Relaxed point defects in Ga5Sc3O12 (Cm)

Each is one defect in a periodic cell, named by the atoms that it adds and removes. Nearby atoms may have rearranged, and its site needn't be the most stable one. Unless it was free, the lattice is the bulk crystal's, which may come from another functional.

One Ga vacancy (Ga24O60Sc15, net moment 1 μB), relaxed in r2SCAN:
99
Lattice="6.3318 -7.8361 -0.0078 6.3318 7.8361 -0.0078 -15.2709 0 11.5659" pbc="T T T"
O 1.899 -3.114 0.578
O 8.265 -1.552 0.622
O 1.9 -0.009 0.566
O 8.266 1.556 0.616
O 1.911 3.143 0.591
Ga 4.937 -4.672 1.178
Ga 4.9 -1.55 1.235
Ga 4.91 1.567 1.242
Ga 4.922 4.698 1.2
Ga -1.445 0.013 1.303
O 5.88 -3.106 1.487
O -0.478 -1.558 1.498
O 5.885 0.007 1.51
O 5.877 3.13 1.492
O -0.492 1.586 1.553
Sc 1.571 -4.675 1.809
Sc 1.569 -1.548 1.836
Sc 1.564 1.557 1.815
Sc 1.575 4.683 1.836
Sc 7.91 0.003 1.87
O 3.625 -4.635 2.513
O 3.62 4.667 2.534
O 3.608 -1.547 2.586
O 3.605 1.548 2.578
O -2.691 0.02 2.788
O 1.493 -3.133 3.336
O 1.448 0.007 3.333
O 1.473 3.11 3.33
O 1.554 -6.268 3.393
O 1.558 6.281 3.413
Ga -2.799 1.793 3.821
Ga -2.824 -1.757 3.897
Ga 3.462 -3.07 4
Ga 3.462 -0.011 3.988
Ga 3.456 3.03 3.964
O -0.909 -4.731 4.244
O -0.909 -1.605 4.196
O 5.445 -0.01 4.252
O -0.951 1.585 4.316
O -0.903 4.706 4.263
Ga 0.066 -3.168 4.532
Ga 0.02 -0.004 4.546
Ga 0.073 -6.278 4.566
Ga 0.083 3.145 4.584
Ga 0.072 6.26 4.581
O -3.185 -3.246 5.058
O 3.161 -1.542 5.132
O 3.18 1.521 5.135
O -3.168 3.176 5.097
O -2.427 -0.726 5.938
O 0.479 -3.096 6.299
O -5.732 -1.582 6.323
O 0.556 -0.02 6.278
O -5.751 1.591 6.312
O 0.67 3.178 6.302
Ga -2.939 -3.246 6.855
O -1.983 -1.524 6.9
Ga -2.765 3.103 6.925
Ga -2.724 6.297 6.935
Ga -2.748 -6.304 6.953
O -1.852 -4.692 7.191
O -8.1 0.001 7.236
O -1.835 4.721 7.187
O -1.715 1.733 7.281
Sc 0.145 1.584 7.548
Sc -6.151 -3.135 7.597
Sc 0.3 -1.521 7.571
Sc -5.971 0.005 7.603
Sc -6.125 3.146 7.579
O -4.095 3.183 8.241
O -4.061 6.294 8.24
O -4.029 -6.271 8.286
O -4.068 -3.122 8.268
O -4.152 0.001 8.439
O -6.234 4.745 9.034
O -6.183 -4.681 9.087
O -6.241 -1.592 9.078
O 0.132 -0.004 9.051
O -6.235 1.617 9.061
Sc -4.152 1.538 9.703
Sc -4.173 4.7 9.747
Sc -4.168 -4.693 9.754
Sc -4.193 -1.504 9.754
Sc -10.498 0.026 9.77
O -2.117 -1.566 10.027
O -8.465 -3.125 10.143
O -8.456 0.007 10.166
O -2.131 1.586 10.182
O -8.45 3.135 10.152
Ga -1.196 0.009 10.333
Ga -7.501 -4.692 10.367
Ga -7.506 -1.561 10.41
Ga -7.49 1.569 10.398
Ga -7.516 4.713 10.364
O -4.508 -3.141 11.022
O -10.832 -1.557 11.035
O -4.527 3.163 11.007
O -4.537 0.027 11.108
O -10.84 1.573 11.051
